Relaxed structures from a DFT study of interstitial H at the Σ5 (210)[001] symmetric tilt grain boundary in L12 Al3Sc

They can include metastable forms and reference structures, such as a clean host or a free molecule. Learned potentials proposed many of the starting structures, and made any amorphous part.

A bicrystal and its third vector (Al126HSc42), relaxed in r2SCAN:
169
Lattice="12.2598 0 -0.0035 0 9.1379 0.0098 -0.0075 0.0285 26.3714" pbc="T T T"
Al 2.044 1.536 0.212
Al 6.129 1.536 0.212
Al 10.217 1.536 0.211
Sc 0.001 8.48 0.872
Sc 4.086 8.48 0.87
Sc 8.173 8.481 0.871
Al 2.044 4.009 1.261
Al 6.129 4.008 1.261
Al 10.217 4.008 1.26
Al 0 2.271 1.924
Al 4.087 2.271 1.924
Al 8.173 2.27 1.923
Al 2.044 6.927 2.251
Al 6.13 6.928 2.251
Al 10.217 6.928 2.251
Al 2.044 0.463 2.859
Al 6.129 0.463 2.859
Al 10.217 0.463 2.857
Sc 0 5.029 2.961
Sc 4.087 5.027 2.965
Sc 8.173 5.028 2.961
Al 0.001 7.797 3.825
Al 4.086 7.797 3.824
Al 8.172 7.797 3.824
Al 2.043 3.204 3.877
Al 6.13 3.204 3.876
Al 10.217 3.204 3.876
Sc 0.001 1.39 4.737
Sc 4.086 1.39 4.74
Sc 8.174 1.39 4.736
Al 2.043 5.93 4.805
Al 6.13 5.93 4.804
Al 10.216 5.929 4.804
Al 2.043 8.69 5.64
Al 6.129 8.689 5.637
Al 10.217 8.69 5.638
Al 0 4.121 5.694
Al 4.087 4.12 5.698
Al 8.173 4.121 5.692
Al 2.043 2.294 6.593
Al 6.129 2.292 6.592
Al 10.217 2.294 6.587
Sc 0.001 6.861 6.594
Sc 4.085 6.863 6.592
Sc 8.172 6.861 6.592
Al 0.002 0.466 7.488
Al 4.086 0.465 7.493
Al 8.173 0.466 7.484
Al 2.044 5.034 7.547
Al 6.127 5.034 7.546
Al 10.217 5.035 7.544
Sc -0.001 3.198 8.444
Sc 4.086 3.195 8.448
Sc 8.173 3.198 8.439
Al 2.044 7.793 8.386
Al 6.126 7.791 8.381
Al 10.219 7.793 8.377
Al 2.041 1.386 9.307
Al 6.131 1.382 9.305
Al 10.218 1.381 9.296
Al 0.001 5.929 9.363
Al 4.085 5.927 9.367
Al 8.167 5.926 9.359
Sc 0 8.697 10.224
Sc 4.083 8.704 10.23
Sc 8.176 8.69 10.208
Al 2.045 4.127 10.33
Al 6.127 4.124 10.327
Al 10.212 4.124 10.321
Al 2.047 6.798 10.948
Al 6.122 6.805 10.94
Al 10.211 6.8 10.933
Al 8.181 2.306 11.24
Al 12.254 2.325 11.25
Al 4.097 2.33 11.275
Al 2.038 0.609 11.922
Al 6.139 0.579 11.911
Al 10.213 0.59 11.912
Sc 8.153 5.24 12.312
Sc 12.245 5.251 12.309
Sc 4.098 5.221 12.357
Al 6.21 3.041 12.952
Al 2.016 3.076 12.975
Al 10.211 3.062 12.967
Al 6.102 7.645 13.408
Al 10.22 7.646 13.391
Al 2.021 7.671 13.4
Sc 4.084 0.743 14.049
Sc 8.173 0.704 14.047
Sc 12.242 0.738 14.048
H 4.609 4.349 14.129
Al 2.01 5.206 14.439
Al 6.157 5.187 14.448
Al 10.199 5.174 14.439
Al 8.183 6.944 15.108
Al 12.244 6.934 15.105
Al 4.057 7.011 15.129
Al 2.032 2.283 15.438
Al 6.127 2.27 15.445
Al 10.197 2.279 15.436
Al 10.204 8.743 16.046
Al 2.028 8.754 16.045
Al 6.116 8.753 16.048
Sc 4.077 4.21 16.115
Sc 12.245 4.179 16.147
Sc 8.148 4.18 16.151
Al 4.072 1.43 17.013
Al 8.159 1.409 17.011
Al 12.243 1.412 17.007
Al 2.027 6.014 17.061
Al 6.109 6.011 17.058
Al 10.202 6.004 17.059
Sc 4.072 7.832 17.936
Sc 8.155 7.816 17.924
Sc 12.244 7.821 17.921
Al 2.031 3.283 17.988
Al 6.11 3.287 17.993
Al 10.2 3.278 17.991
Al 2.027 0.524 18.824
Al 6.116 0.525 18.825
Al 10.2 0.517 18.827
Al 4.074 5.095 18.876
Al 8.154 5.089 18.885
Al 12.245 5.09 18.879
Sc 8.157 2.349 19.78
Sc 12.244 2.348 19.775
Sc 4.07 2.352 19.782
Al 2.027 6.92 19.779
Al 6.114 6.918 19.782
Al 10.201 6.914 19.779
Al 2.029 4.178 20.728
Al 6.114 4.178 20.732
Al 10.2 4.176 20.732
Al 4.07 8.747 20.676
Al 8.159 8.744 20.676
Al 12.243 8.744 20.673
Al 2.026 1.417 21.566
Al 6.116 1.418 21.567
Al 10.201 1.415 21.566
Sc 4.07 6.017 21.634
Sc 8.157 6.014 21.635
Sc 12.246 6.012 21.629
Al 4.071 3.285 22.547
Al 8.157 3.283 22.548
Al 12.243 3.283 22.544
Al 2.026 7.83 22.495
Al 6.114 7.829 22.496
Al 10.202 7.828 22.494
Sc 4.071 0.516 23.407
Sc 8.159 0.514 23.408
Sc 12.243 0.514 23.404
Al 2.026 5.088 23.514
Al 6.115 5.088 23.515
Al 10.201 5.087 23.515
Al 2.027 2.413 24.121
Al 6.115 2.413 24.121
Al 10.201 2.413 24.121
Al 4.071 6.898 24.449
Al 8.158 6.896 24.449
Al 12.244 6.896 24.445
Al 2.027 8.634 25.111
Al 6.115 8.634 25.112
Al 10.201 8.632 25.112
Sc 4.071 3.965 25.502
Sc 8.157 3.965 25.504
Sc 12.244 3.964 25.501
Al 2.026 6.162 26.161
Al 6.115 6.162 26.162
Al 10.201 6.161 26.161
